Relaxed crystal structures

Zr2AgSi (I4/mmm), relaxed in r2SCAN:
{"group": "I4/mmm", "cell": {"a": 4.967, "c": 6.078}, "sites": [["Zr", "4d", 0, 0.5, 0.25], ["Ag", "2a", 0, 0, 0], ["Si", "2b", 0, 0, 0.5]]}

Zr2AgSi (Cmcm), relaxed in r2SCAN:
{"group": "Cmcm", "cell": {"a": 3.668, "b": 22.621, "c": 3.682}, "sites": [["Zr", "4c", 0, 0.0674, 0.25], ["Zr", "4c", 0, 0.3457, 0.25], ["Ag", "4c", 0, 0.2159, 0.25], ["Si", "4c", 0, 0.4661, 0.25]]}

Zr2AgSi (P4/n), relaxed in r2SCAN:
{"group": "P4/n", "origin": 2, "cell": {"a": 6.963, "c": 16}, "sites": [["Si", "2c", 0.25, 0.25, -0.0003], ["Zr", "8g", 0.5811, 0.4196, 0.0815], ["Zr", "2c", 0.25, 0.25, 0.1966], ["Zr", "2c", 0.75, 0.75, 0.1975], ["Si", "8g", 0.6266, 0.1228, 0.1971], ["Zr", "8g", 0.5707, 0.411, 0.3108], ["Ag", "2c", 0.25, 0.25, 0.4181], ["Ag", "8g", 0.6607, 0.0366, 0.4494]]}

Zr2AgSi (P-1), relaxed in r2SCAN:
{"group": "P-1", "cell": {"a": 5.406, "b": 5.37, "c": 60.819, "alpha": 92.56, "beta": 92.39, "gamma": 59.25}, "sites": [["Zr", "2i", 0.3418, 0.343, 0], ["Zr", "2i", 0.007, 0.0087, 0.0243], ["Si", "2i", 0.0111, 0.5138, 0.0385], ["Si", "2i", 0.5111, 0.0138, 0.0385], ["Zr", "2i", 0.5152, 0.5189, 0.0528], ["Zr", "2i", 0.8641, 0.8706, 0.0771], ["Zr", "2i", 0.1804, 0.1846, 0.0771], ["Zr", "2i", 0.5293, 0.5363, 0.1013], ["Si", "2i", 0.0334, 0.5413, 0.1156], ["Si", "2i", 0.5333, 0.0414, 0.1156], ["Zr", "2i", 0.0375, 0.0464, 0.1298], ["Zr", "2i", 0.3863, 0.3981, 0.1541], ["Zr", "2i", 0.7027, 0.7122, 0.1541], ["Zr", "2i", 0.0514, 0.0638, 0.1784], ["Si", "2i", 0.0556, 0.5689, 0.1927], ["Si", "2i", 0.5555, 0.0689, 0.1926], ["Zr", "2i", 0.5597, 0.574, 0.2069], ["Zr", "2i", 0.9084, 0.9255, 0.2312], ["Zr", "2i", 0.2247, 0.2394, 0.2312], ["Zr", "2i", 0.5734, 0.5913, 0.2554], ["Si", "2i", 0.0776, 0.5964, 0.2697], ["Si", "2i", 0.5778, 0.0963, 0.2697], ["Zr", "2i", 0.0818, 0.1017, 0.2837], ["Zr", "2i", 0.428, 0.4517, 0.3084], ["Zr", "2i", 0.746, 0.7651, 0.3082], ["Zr", "2i", 0.1009, 0.1209, 0.3325], ["Si", "2i", 0.0906, 0.6419, 0.3463], ["Si", "2i", 0.6187, 0.1148, 0.3459], ["Zr", "2i", 0.6055, 0.6244, 0.3615], ["Zr", "2i", 0.9339, 0.9832, 0.3852], ["Ag", "2i", 0.266, 0.2625, 0.377], ["Ag", "2i", 0.4411, 0.534, 0.408], ["Ag", "2i", 0.9413, 0.5121, 0.4132], ["Ag", "2i", 0.9936, 0.0013, 0.4358], ["Ag", "2i", 0.4698, 0.0328, 0.4227], ["Ag", "2i", 0.5633, 0.5589, 0.4523], ["Ag", "2i", 0.6516, 0.026, 0.4713], ["Ag", "2i", 0.1077, 0.4715, 0.4579], ["Ag", "2i", 0.1738, 0.9877, 0.4824], ["Ag", "2i", 0.2705, 0.46, 0.503]]}

Zr2AgSi (P2/m), relaxed in r2SCAN:
{"group": "P2/m", "cell": {"a": 7.154, "b": 3.715, "c": 51.344, "beta": 93.86}, "sites": [["Zr", "1a", 0, 0, 0], ["Zr", "2m", 0.5335, 0, 0.0692], ["Zr", "2m", 0.0673, 0, 0.1385], ["Zr", "2m", 0.6009, 0, 0.2076], ["Zr", "2m", 0.1343, 0, 0.2766], ["Zr", "2m", 0.6898, 0, 0.3454], ["Zr", "2n", 0.685, 0.5, 0.0241], ["Zr", "2n", 0.1952, 0.5, 0.0451], ["Zr", "2n", 0.872, 0.5, 0.0934], ["Zr", "2n", 0.382, 0.5, 0.1143], ["Zr", "2n", 0.7521, 0.5, 0.1626], ["Zr", "2n", 0.2628, 0.5, 0.1836], ["Zr", "2n", 0.9403, 0.5, 0.2317], ["Zr", "2n", 0.4479, 0.5, 0.2532], ["Zr", "2n", 0.8119, 0.5, 0.2996], ["Zr", "2n", 0.3666, 0.5, 0.3263], ["Si", "2m", 0.3861, 0, 0.0169], ["Si", "2m", 0.9032, 0, 0.0523], ["Si", "2m", 0.1637, 0, 0.0861], ["Si", "2m", 0.681, 0, 0.1216], ["Si", "2m", 0.4535, 0, 0.1553], ["Si", "2m", 0.9709, 0, 0.1908], ["Si", "2m", 0.2309, 0, 0.2247], ["Si", "2m", 0.7478, 0, 0.2601], ["Si", "2m", 0.5202, 0, 0.2945], ["Ag", "2m", 0.0632, 0, 0.3298], ["Ag", "2n", 0.9859, 0.5, 0.3671], ["Ag", "2m", 0.3011, 0, 0.3752], ["Zr", "2n", 0.5941, 0.5, 0.3908], ["Ag", "2m", 0.9049, 0, 0.4059], ["Ag", "2n", 0.2052, 0.5, 0.4165], ["Ag", "2m", 0.4914, 0, 0.4326], ["Zr", "2n", 0.8053, 0.5, 0.4487], ["Ag", "2m", 0.121, 0, 0.4572], ["Ag", "2n", 0.4033, 0.5, 0.472], ["Ag", "2m", 0.6826, 0, 0.4886], ["Zr", "1f", 0, 0.5, 0.5]]}

Zr2AgSi (I4/mcm), relaxed in r2SCAN:
{"group": "I4/mcm", "cell": {"a": 6.856, "c": 13.092}, "sites": [["Zr", "16l", 0.1691, 0.6691, 0.1444], ["Ag", "4c", 0, 0, 0], ["Ag", "4a", 0, 0, 0.25], ["Si", "8h", 0.3762, 0.8762, 0]]}

Zr2AgSi (P-1), relaxed in r2SCAN:
{"group": "P-1", "cell": {"a": 5.36, "b": 5.36, "c": 54.538, "alpha": 94.58, "beta": 90.04, "gamma": 76.48}, "sites": [["Zr", "2i", 0.4356, 0.7638, 0.012], ["Zr", "2i", 0.0463, 0.3892, 0.0261], ["Zr", "2i", 0.5489, 0.2859, 0.0501], ["Zr", "2i", 0.1595, 0.9113, 0.0642], ["Si", "2i", 0.8987, 0.9189, 0.019], ["Si", "2i", 0.6964, 0.7564, 0.0572], ["Zr", "2i", 0.0309, 0.4391, 0.0882], ["Zr", "2i", 0.6416, 0.0645, 0.1023], ["Zr", "2i", 0.1441, 0.961, 0.1263], ["Zr", "2i", 0.7547, 0.5864, 0.1404], ["Si", "2i", 0.4939, 0.5941, 0.0953], ["Si", "2i", 0.2917, 0.4315, 0.1334], ["Zr", "2i", 0.6264, 0.1142, 0.1644], ["Zr", "2i", 0.2368, 0.7395, 0.1785], ["Zr", "2i", 0.7391, 0.6359, 0.2026], ["Zr", "2i", 0.3501, 0.2614, 0.2167], ["Si", "2i", 0.0893, 0.269, 0.1715], ["Si", "2i", 0.8872, 0.1064, 0.2096], ["Zr", "2i", 0.2219, 0.789, 0.2406], ["Zr", "2i", 0.8332, 0.414, 0.2546], ["Zr", "2i", 0.3345, 0.3114, 0.2789], ["Zr", "2i", 0.9465, 0.9356, 0.2929], ["Si", "2i", 0.6849, 0.9441, 0.2477], ["Si", "2i", 0.4828, 0.7815, 0.2856], ["Zr", "2i", 0.811, 0.4641, 0.3172], ["Zr", "2i", 0.4266, 0.0867, 0.3303], ["Zr", "2i", 0.9323, 0.9863, 0.3551], ["Zr", "2i", 0.5459, 0.6023, 0.3689], ["Si", "2i", 0.2755, 0.6184, 0.3245], ["Si", "2i", 0.0706, 0.4565, 0.361], ["Ag", "2i", 0.3913, 0.1386, 0.386], ["Ag", "2i", 0.8542, 0.277, 0.4078], ["Ag", "2i", 0.0678, 0.731, 0.4019], ["Ag", "2i", 0.5663, 0.8255, 0.4231], ["Ag", "2i", 0.0877, 0.9796, 0.4477], ["Ag", "2i", 0.604, 0.088, 0.4714], ["Ag", "2i", 0.3664, 0.3872, 0.4341], ["Ag", "2i", 0.8694, 0.531, 0.457], ["Ag", "2i", 0.1118, 0.2262, 0.4946], ["Ag", "2i", 0.623, 0.3498, 0.5188]]}

Zr2AgSi (P-1), relaxed in r2SCAN:
{"group": "P-1", "cell": {"a": 5.363, "b": 5.369, "c": 32.864, "alpha": 94.92, "beta": 95.23, "gamma": 103.43}, "sites": [["Zr", "2i", 0.0579, 0.4652, 0.1472], ["Zr", "2i", 0.0197, 0.6028, 0.9564], ["Zr", "2i", 0.0162, 0.0009, 0.7889], ["Zr", "2i", 0.0949, 0.0696, 0.8927], ["Zr", "2i", 0.0551, 0.2094, 0.7029], ["Zr", "2i", 0.1358, 0.68, 0.6384], ["Zr", "2i", 0.386, 0.6278, 0.2346], ["Zr", "2i", 0.4638, 0.6983, 0.3382], ["Zr", "2i", 0.4612, 0.0945, 0.1708], ["Zr", "2i", 0.4239, 0.2325, 0.98], ["Zr", "2i", 0.5459, 0.1635, 0.2752], ["Zr", "2i", 0.502, 0.3006, 0.0837], ["Ag", "2i", -0.0965, 0.8632, 0.5315], ["Ag", "2i", 0.109, 0.4298, 0.5478], ["Ag", "2i", -0.0351, 0.1402, 0.6103], ["Ag", "2i", 0.3733, 0.4653, 0.4166], ["Ag", "2i", 0.589, 1.0074, 0.4257], ["Ag", "2i", 0.3938, 0.7277, 0.4937], ["Si", "2i", -0.0886, 0.68, 0.7127], ["Si", "2i", 0.1204, 0.9243, 0.0319], ["Si", "2i", 0.1574, 0.5287, 0.7776], ["Si", "2i", 0.3315, 0.1707, 0.3487], ["Si", "2i", 0.361, 0.7734, 0.0954], ["Si", "2i", 0.398, 0.3778, 0.8408]]}
